Relaxed surfaces of NbO6Na7 (P213)

Miller indices refer to the conventional cell with roughly a = 9.4 Å. A slab's termination, or an adsorbate's site, needn't be the most stable one. Unless it was free, the lattice is the bulk crystal's, which may come from another functional.

A (110) slab (56 Na, 8 Nb and 48 O atoms), relaxed in r2SCAN:
112
Lattice="9.3531 0 0 0 13.2273 0 0 0 27.8721" pbc="T T F"
O 1.335 10.043 7.484
O 0.822 2.854 7.632
Na 2.926 2.223 7.743
Na 6.675 10.593 7.655
Na 2.966 8.475 7.886
Na 3.107 11.437 7.985
Na 0.422 0.374 8.142
Na 0.14 6.573 8.431
O 4.793 9.983 8.637
O 8.185 8.692 8.729
Na 5.835 8.02 8.84
O 8.457 11.62 8.763
O 2.547 0.155 8.925
Nb 0.131 10.06 8.851
Na 5.867 4.636 9.04
O 8.119 4.775 9
Na 4.742 0.64 9.107
Nb 9.207 3.255 9.127
O 2.252 6.805 9.054
O 4.455 2.938 9.26
O 8.252 1.715 9.514
Na 2.941 4.786 9.674
O 1.121 10.029 10.432
Na 6.241 10.781 10.422
Na 2.731 1.987 10.457
O 5.822 6.549 10.517
Na 6.299 2.287 10.577
O 1.016 3.496 10.569
Na 3.449 9.861 10.556
Na 8.244 13.023 10.683
Na 7.684 8.009 10.939
Na 1.776 12.394 10.898
O 5.961 13.061 10.877
Na 1.628 7.604 10.988
Na 7.747 5.244 11.432
Nb 4.647 6.654 11.977
O 3.499 5.21 12.098
O 3.664 8.223 12.081
Na 8.977 2.224 12.229
Na 1.196 5.037 12.209
O 3.75 11.5 12.185
O 3.782 1.285 12.335
O 9.196 6.993 12.326
O 7.142 9.841 12.251
O 6.988 3.337 12.429
Na 0.058 9.502 12.369
Nb 4.834 13 12.354
O 0.285 13.154 12.591
Na 4.698 3.331 12.734
Na 5.099 9.788 13.296
Na 7.837 11.769 13.297
O 5.683 6.627 13.502
Na 1.947 1.35 13.651
Na 7.463 8.004 13.661
Na 1.97 11.82 13.671
O 5.846 12.979 13.906
O 1.169 3.555 13.966
Na 6.624 1.956 14.221
Na 6.646 4.714 14.201
Na 2.787 8.53 14.211
O 1.006 9.907 14.37
Na 3.161 4.765 14.575
Na 0.423 6.746 14.576
Na 0.021 13.203 15.138
O 4.961 3.381 15.281
O 2.311 13.197 15.443
O 8.459 2.022 15.537
Nb 0.158 3.534 15.518
Na 4.735 7.032 15.503
O 4.519 9.541 15.546
Na 4.3 1.083 15.643
O 2.465 6.693 15.621
O 8.427 5.034 15.687
Na 5.873 11.497 15.663
O 8.34 8.311 15.791
O 8.175 11.324 15.774
Nb 9.323 9.88 15.895
Na 3.07 11.29 16.44
Na 3.007 8.525 16.933
Na 6.304 8.93 16.884
O 1.285 3.473 16.995
Na 6.452 4.14 16.974
Na 3.568 3.511 17.189
Na 1.623 1.02 17.295
Na 8.126 6.673 17.316
O 5.692 13.038 17.304
Na 7.407 1.32 17.415
O 5.798 6.505 17.44
O 1.146 9.986 17.355
Na 1.565 5.753 17.45
Na 7.618 11.748 18.198
O 3.576 1.592 18.358
O 9.132 0.369 18.612
Nb 4.53 0.052 18.745
Na 0.066 2.667 18.765
O 6.928 9.729 18.818
Na 1.19 11.898 18.832
O 7.224 3.152 18.947
O 3.443 11.759 18.872
Nb 4.808 6.474 19.021
Na 1.158 8.514 19.032
O 3.78 4.914 19.109
O 3.508 7.842 19.143
O 0.116 6.551 19.235
Na 4.816 9.961 19.441
Na 5.098 2.933 19.73
Na 7.783 5.097 19.887
Na 7.643 8.059 19.986
Na 7.603 1.084 20.129
O 5.499 0.453 20.24
Na 1.999 5.941 20.217
O 6.012 6.491 20.389

A (110) slab (56 Na, 8 Nb and 48 O atoms), relaxed in r2SCAN:
112
Lattice="9.3531 0 0 0 13.2273 0 0 0 28.6626" pbc="T T F"
Na 5.892 8.751 7.84
O 5.745 13.226 7.795
Na 7.489 1.362 7.965
O 6.038 6.489 7.969
Na 5.027 3.323 8.056
Na 8.048 5.508 8.195
Na 7.399 11.883 8.808
Nb 4.546 0.079 9.193
O 7.134 3.281 9.18
O 3.746 1.75 9.258
O 3.802 4.839 9.256
O 3.364 11.875 9.297
Na 1.156 11.975 9.317
Na 0.138 2.481 9.401
Nb 4.837 6.362 9.373
O 3.845 7.92 9.362
O 8.892 0.298 9.456
O 6.765 9.863 9.516
Na 8.599 8.584 9.651
O 9.314 6.472 9.841
Na 4.465 9.973 9.981
Na 1.797 5.219 10.428
Na 1.857 7.908 10.509
Na 4.987 3.3 10.622
Na 7.691 5.033 10.607
Na 7.283 1.4 10.733
O 5.573 13.187 10.741
O 1.018 10.169 10.938
O 5.743 6.285 11.011
Na 2.707 1.929 11.327
O 0.865 3.287 11.36
Na 6.428 8.499 11.39
Na 6.496 11.255 11.368
Na 0.244 0.095 11.712
Na 3.047 11.442 11.716
Na 9.308 6.564 12.172
O 4.815 9.949 12.375
O 2.193 6.597 12.466
Na 4.167 7.633 12.487
O 8.365 8.604 12.545
Nb 0.085 10.106 12.547
O 2.33 0.128 12.688
Na 4.656 0.505 12.728
O 8.331 11.58 12.749
O 4.436 2.948 12.795
O 8.156 1.698 12.887
Nb 9.183 3.239 12.898
O 8.039 4.699 12.915
Na 5.746 4.922 12.859
Na 2.894 4.652 13.371
O 1.22 10.023 14.017
Na 2.742 1.904 14.129
Na 6.294 10.77 14.07
Na 6.208 2.339 14.23
O 5.616 6.63 14.289
Na 3.488 9.958 14.264
O 0.939 3.29 14.374
Na 1.532 7.581 14.433
Na 8.165 13.189 14.399
Na 7.419 8.017 14.534
Na 1.617 12.378 14.593
O 5.897 13.125 14.646
Na 7.57 5.268 15.292
O 3.363 5.221 15.747
Na 1.069 4.998 15.804
Nb 4.507 6.681 15.765
O 3.479 8.222 15.775
O 9.112 6.972 15.868
Na 9.332 9.415 15.935
O 3.655 11.568 15.913
O 7.007 9.792 15.974
O 3.689 1.316 16.118
Nb 4.762 13.042 16.115
Na 8.844 2.288 16.176
O 6.87 3.324 16.196
O 0.139 13.199 16.288
Na 4.632 3.357 16.491
Na 7.724 11.706 16.947
Na 4.921 9.826 16.951
Na 1.751 1.421 17.272
O 5.541 6.634 17.303
Na 7.383 7.991 17.335
Na 1.819 11.893 17.295
O 1.067 3.635 17.652
O 5.694 12.979 17.725
Na 2.606 8.52 17.929
O 0.896 9.961 17.922
Na 0.311 6.62 18.04
Na 3.014 4.887 18.055
Na 6.534 2.013 18.154
Na 6.474 4.701 18.235
Na 9.141 13.175 18.682
O 4.637 3.448 18.821
Na 3.922 1.337 19.012
O 2.089 0.057 19.146
O 4.215 9.623 19.207
O 8.522 2 19.3
Nb 0.16 3.558 19.29
Na 4.815 7.44 19.261
Na 5.833 11.172 19.346
O 8.478 5.081 19.407
O 8.423 8.171 19.404
O 8.041 11.272 19.366
O 2.458 6.639 19.483
Nb 9.223 9.842 19.469
Na 2.722 11.264 19.854
Na 3.372 4.413 20.468
Na 0.351 6.598 20.607
O 1.362 3.431 20.694
Na 2.813 8.559 20.698
Na 1.215 1.17 20.822
O 1.068 9.922 20.868

A (111) slab (56 Na, 8 Nb and 48 O atoms), relaxed in r2SCAN with the first 46 atoms held:
112
Lattice="13.2273 0 0 6.6136 11.4551 0 0 0 25.3965" pbc="T T F"
O 13.227 7.637 10.691
O 3.307 1.795 10.852
O 10.019 1.966 10.852
O 6.515 7.694 10.852
O 0 0 11.055
O 6.835 0.027 11.399
O 3.22 5.523 11.399
O 9.787 5.905 11.399
Na 12.281 5.919 11.855
Na 15.188 7.676 11.855
Na 12.212 9.315 11.855
Na 8.077 2.017 12.047
Na 4.322 3.452 12.047
O 12.881 3.618 12.02
Na 7.442 5.986 12.047
O 16.881 9.346 12.02
O 9.92 9.946 12.02
Na 1.915 0.477 12.154
Na 4.685 0.484 12.176
Na 11.857 1.42 12.154
Na 10.465 3.815 12.176
Na 4.69 7.156 12.176
Na 6.069 9.558 12.154
O 6.614 3.818 12.587
Na 14.815 4.735 12.81
Na 9.92 7.713 12.81
Na 14.947 10.462 12.81
O 14.706 6.682 14.023
O 11.661 6.833 14.023
O 13.314 9.394 14.023
O 8.442 0.8 14.242
Na 13.11 2.794 14.244
O 3.086 3.744 14.242
O 8.313 6.911 14.242
Na 17.48 9.957 14.244
Na 9.092 10.16 14.244
O 4.607 1.158 14.331
O 9.92 3.411 14.331
O 5.313 6.886 14.331
O 11.486 0.851 14.384
O 1.607 1.082 14.384
Na 6.6 2.219 14.414
Na 5.235 4.629 14.414
Na 8.005 4.607 14.414
O 6.747 9.522 14.384
Nb 13.227 7.637 14.608
Na 14.063 3.294 7.419
Na 9.049 9.085 7.419
Na 16.57 10.531 7.419
O 13.248 1.774 8.67
O 8.139 10.55 8.67
O 18.294 10.586 8.67
O 15.062 4.58 8.846
O 9.663 7.577 8.846
O 14.957 10.754 8.846
Na 4.456 2.414 9.023
Na 8.909 2.652 9.023
O 11.259 4.973 8.954
Na 6.476 6.389 9.023
O 16.519 7.264 8.954
O 11.904 10.674 8.954
O 6.727 1.887 9.073
O 4.884 4.685 9.073
O 8.229 4.882 9.073
Nb 0 0 9.209
Na 13.276 5.808 9.376
Na 11.619 8.509 9.376
Na 14.787 8.593 9.376
Nb 6.802 0.108 9.544
Nb 3.306 5.511 9.544
Nb 9.733 5.836 9.544
Na 11.809 3.013 9.952
Na 17.94 8.72 9.952
Na 9.933 11.177 9.952
Na 6.614 3.818 10.312
Na 14.592 2.863 10.54
Na 8.411 8.841 10.54
Na 16.679 11.206 10.54
Nb 9.915 1.667 14.963
Nb 3.1 2.034 14.963
Nb 6.826 7.753 14.963
Na 11.342 4.91 15.244
Na 16.532 7.367 15.244
Na 11.808 10.633 15.244
Na 0 0 15.497
O 6.614 3.818 16.07
O 13.241 3.799 16.326
Na 15.36 4.786 16.336
Na 9.692 7.215 16.336
O 9.897 9.544 16.326
O 16.544 9.568 16.326
Na 14.63 10.91 16.336
O 13.227 7.637 16.472
O 9.808 1.705 16.801
O 3.186 2.108 16.801
O 6.847 7.642 16.801
Na 5.756 2.024 17.174
Na 8.596 3.973 17.174
O 10.413 5.257 17.244
Na 5.488 5.458 17.174
O 16.695 6.39 17.244
O 12.574 11.263 17.244
Na 14.159 2.001 17.48
Na 11.387 3.206 17.514
Na 12.581 5.693 17.488
Na 15.233 8.049 17.488
Na 17.985 8.258 17.514
Na 11.867 9.168 17.488
Na 7.88 9.648 17.48
Na 17.642 11.262 17.48
Na 10.31 11.446 17.514
O 0 0 17.679

A (100) slab (56 Na, 8 Nb and 48 O atoms), relaxed in r2SCAN with the first 68 atoms held:
112
Lattice="9.3531 0 0 0 9.3531 0 0 0 34.7954" pbc="T T F"
O 8.213 8.402 11.646
Na 0.366 6.38 11.921
Na 6.214 0.366 12.087
Na 2.733 0.006 12.345
Na 4.682 7.391 12.327
O 2.408 7.084 12.652
O 6.945 2.408 12.791
Na 4.671 2.714 13.116
Na 6.62 4.682 13.097
Na 3.139 5.042 13.356
Na 8.988 1.704 13.522
O 1.14 3.726 13.796
O 8.402 5.94 13.919
Na 8.231 8.231 13.937
O 3.757 0.92 14.14
O 5.94 8.213 14.108
Na 1.704 7.815 14.694
O 4.922 4.431 14.814
Nb 0.147 4.823 14.913
Na 1.962 1.944 15.054
Na 6.639 2.733 15.065
Nb 4.823 9.206 15.206
O 0.245 0.245 15.305
Na 6.38 6.214 15.425
O 8.433 3.757 15.979
O 1.263 5.817 16.01
Na 3.554 5.799 16.182
O 3.726 8.09 16.2
O 5.817 0.951 16.323
Na 4.311 2.973 16.597
Na 7.815 8.988 16.763
Na 9.348 1.962 17.003
Na 1.944 9.348 17.022
O 2.269 2.269 17.328
O 7.084 6.945 17.467
Na 7.409 4.671 17.774
Na 0.006 6.639 17.792
Na 1.538 4.311 18.032
Na 5.042 7.649 18.198
O 3.536 5.628 18.473
Na 5.799 1.123 18.613
O 5.628 3.413 18.596
O 8.09 1.14 18.785
O 0.92 8.433 18.816
Na 2.973 1.538 19.37
O 9.108 4.922 19.491
Nb 4.53 4.53 19.589
Na 7.391 6.62 19.741
Na 2.714 7.409 19.73
Nb 9.206 0.147 19.883
O 4.431 9.108 19.981
Na 7.649 3.139 20.101
O 3.413 3.536 20.687
O 5.596 5.596 20.656
O 0.951 1.263 20.876
Na 1.123 3.554 20.858
O 8.213 8.402 20.999
Na 0.366 6.38 21.274
Na 6.214 0.366 21.44
Na 2.733 0.006 21.698
Na 4.682 7.391 21.68
O 2.408 7.084 22.005
O 6.945 2.408 22.144
Na 4.671 2.714 22.469
Na 6.62 4.682 22.45
Na 3.139 5.042 22.709
Na 8.988 1.704 22.875
O 1.14 3.726 23.149
Na 8.282 8.766 7.726
O 7.317 6.963 8.304
Na 7.309 4.756 8.422
Na 0.269 6.276 8.773
Na 5.211 7.479 8.861
O 3.575 5.779 9.138
O 5.592 3.442 9.212
O 0.838 8.429 9.339
O 8.006 1.077 9.405
Na 5.787 1.208 9.373
Na 2.96 1.495 10.16
Nb 4.469 4.565 10.186
O 8.922 4.891 10.338
Na 2.72 7.506 10.323
Nb 9.174 0.123 10.476
Na 7.39 6.569 10.536
O 4.431 9.148 10.565
Na 7.595 3.129 10.75
O 3.359 3.494 11.241
O 5.524 5.571 11.33
O 0.979 1.25 11.406
Na 1.078 3.596 11.413
O 8.374 5.927 23.39
Na 8.275 8.272 23.382
O 3.829 0.894 23.465
O 5.994 8.17 23.554
Na 1.758 7.806 24.045
O 4.922 4.471 24.23
Na 1.964 1.892 24.26
Nb 0.179 4.799 24.32
O 0.431 0.215 24.457
Na 6.633 2.829 24.473
Na 6.393 6.171 24.635
Nb 4.884 9.242 24.609
O 1.347 5.753 25.391
Na 3.566 5.885 25.422
O 8.515 3.753 25.457
O 3.761 8.118 25.583
O 5.778 1.102 25.657
Na 4.142 2.802 25.935
Na 9.084 1.6 26.022
Na 2.044 0.079 26.373
O 2.036 2.286 26.491
Na 1.072 4.089 27.069

A (201) slab (84 Na, 12 Nb and 72 O atoms), relaxed in r2SCAN with the first 65 atoms held:
168
Lattice="9.3531 0 0 0 20.9141 0 0 0 28.0169" pbc="T T F"
Na 4.311 6.154 11.621
O 5.94 11.954 11.738
O 0.92 1.68 11.865
Na 7.391 20.559 11.882
O 2.269 5.197 11.96
Na 6.38 9.577 12.022
Na 1.704 11.337 12.084
O 6.945 15.717 12.147
Na 2.714 0.355 12.225
O 5.596 19.234 12.241
O 1.263 8.96 12.368
Na 3.554 8.868 12.513
Na 8.988 14.76 12.485
Na 5.799 3.597 12.597
Na 4.671 15.845 12.574
O 3.757 13.782 12.688
O 8.09 3.536 12.758
Na 0.366 19.659 13.145
O 4.431 1.763 13.208
Nb 4.823 12.352 13.164
Nb 9.206 2.157 13.296
Na 7.409 7.147 13.433
O 0.245 12.658 13.428
Na 6.62 17.614 13.438
Na 2.973 3.63 13.46
Na 1.538 6.709 13.503
O 5.628 5.654 13.605
O 3.726 10.909 13.554
O 1.14 16.446 13.635
O 8.213 0.676 13.804
Na 3.139 17.82 13.83
Na 1.962 14.289 13.963
Na 4.682 20.381 13.96
O 2.408 19.962 14.113
O 7.084 9.318 14.176
Na 0.006 8.899 14.329
Na 6.639 14.99 14.326
O 3.536 7.69 14.486
Na 7.815 11.46 14.459
O 0.951 2.712 14.684
O 5.817 12.834 14.654
O 8.402 18.371 14.735
Na 6.214 1.656 14.786
Na 7.649 4.735 14.83
Na 2.733 1.219 14.856
Na 1.944 11.666 14.851
O 4.922 16.622 14.861
Nb 4.53 6.209 14.993
O 9.108 6.603 15.081
Na 5.042 9.621 15.144
Nb 0.147 16.928 15.125
O 3.413 4.829 15.531
O 8.433 15.497 15.602
Na 1.123 4.768 15.692
Na 9.348 13.434 15.715
Na 4.311 14.52 15.804
Na 8.231 20.412 15.776
O 5.94 20.32 15.921
O 0.92 10.046 16.048
Na 7.391 8.01 16.064
O 2.269 13.563 16.143
Na 6.38 17.943 16.205
O 6.945 3.168 16.329
Na 1.704 19.702 16.267
Na 2.714 8.721 16.408
Na 5.166 6.729 7.292
O 6.165 3.239 7.716
Na 7.727 4.8 7.814
O 0.862 13.848 7.756
Na 7.793 1.435 7.956
Na 2.922 13.152 8.022
Na 1.282 2.826 8.08
O 7.135 6.974 8.068
O 0.727 0.632 8.198
O 3.855 5.224 8.196
Na 9.274 6.719 8.319
Na 2.959 0.545 8.435
Na 5.86 15.918 8.36
O 8.042 15.974 8.597
Nb 4.828 3.801 8.857
Na 0.428 11.582 9.067
Nb 9.246 14.664 9.082
O 0.179 4.434 9.214
Na 6.706 8.88 9.182
O 4.468 14.308 9.214
Na 1.146 19.491 9.205
O 3.572 2.483 9.272
Na 7.348 19.669 9.283
O 5.584 18.098 9.429
O 1.287 8.006 9.511
Na 3.145 16.028 9.572
Na 2.163 5.85 9.673
Na 3.182 9.327 9.714
Na 4.744 12.089 9.825
O 2.554 11.53 9.868
O 8.35 13.281 9.923
O 7.076 0.911 10.045
Na 9.299 0.55 10.247
Na 6.558 6.512 10.205
O 3.466 20.181 10.238
Na 7.724 3.109 10.304
O 5.673 4.371 10.429
O 8.477 9.991 10.401
O 1.099 15.374 10.35
Na 6.335 14.2 10.64
Na 7.634 17.195 10.583
Na 1.962 3.305 10.703
O 4.987 8.287 10.72
Na 2.669 13.681 10.717
Nb 4.529 18.754 10.8
Na 5.013 1.241 10.861
Nb 0.196 8.553 10.908
O 9.044 19.122 10.895
O 8.416 7.178 11.392
O 3.4 17.4 11.371
Na 0.015 5.125 11.47
Na 1.086 17.331 11.515
Na 8.214 11.961 11.667
O 5.533 6.666 16.486
O 1.28 17.383 16.521
Na 8.99 2.309 16.637
Na 4.776 3.279 16.623
Na 3.557 17.323 16.63
Na 5.653 12.058 16.721
O 3.714 1.182 17.029
O 7.9 11.553 16.999
Na 0.369 7.021 17.221
O 4.56 10.12 17.277
Nb 4.957 20.763 17.444
Nb 9.247 10.392 17.55
O 0.084 0.026 17.589
Na 7.401 15.474 17.593
Na 3.044 5.495 17.8
Na 1.773 14.933 17.761
O 0.856 4.287 17.857
Na 6.549 4.757 17.946
Na 2.927 11.771 17.926
O 3.917 19.324 17.953
O 8.336 8.847 18.104
O 5.961 13.769 18.133
Na 2.678 2.764 18.183
O 2.305 7.476 18.19
Na 4.408 8.06 18.174
O 3.832 15.879 18.238
Na 6.401 10.119 18.417
O 7.228 17.564 18.406
Na 0.118 17.079 18.462
Na 7.809 19.63 18.513
Na 8.07 13.072 18.729
Na 1.867 0.202 18.84
O 6.115 0.358 18.814
O 4.377 4.051 18.837
O 0.698 11.339 18.905
Na 8.297 1.295 19.082
O 9.223 14.912 19.114
Nb 4.65 14.551 19.24
Na 5.117 17.596 19.24
Na 5.825 2.565 19.48
Nb 0.351 3.902 19.613
O 7.877 3.584 19.658
O 3.375 13.304 19.696
O 1.175 2.256 19.858
Na 1.166 7.42 19.997
Na 1.225 13.336 20.072
Na 7.595 15.998 20.26
Na 3.302 4.692 20.631
O 5.475 15.471 20.596
O 1.08 5.232 20.684
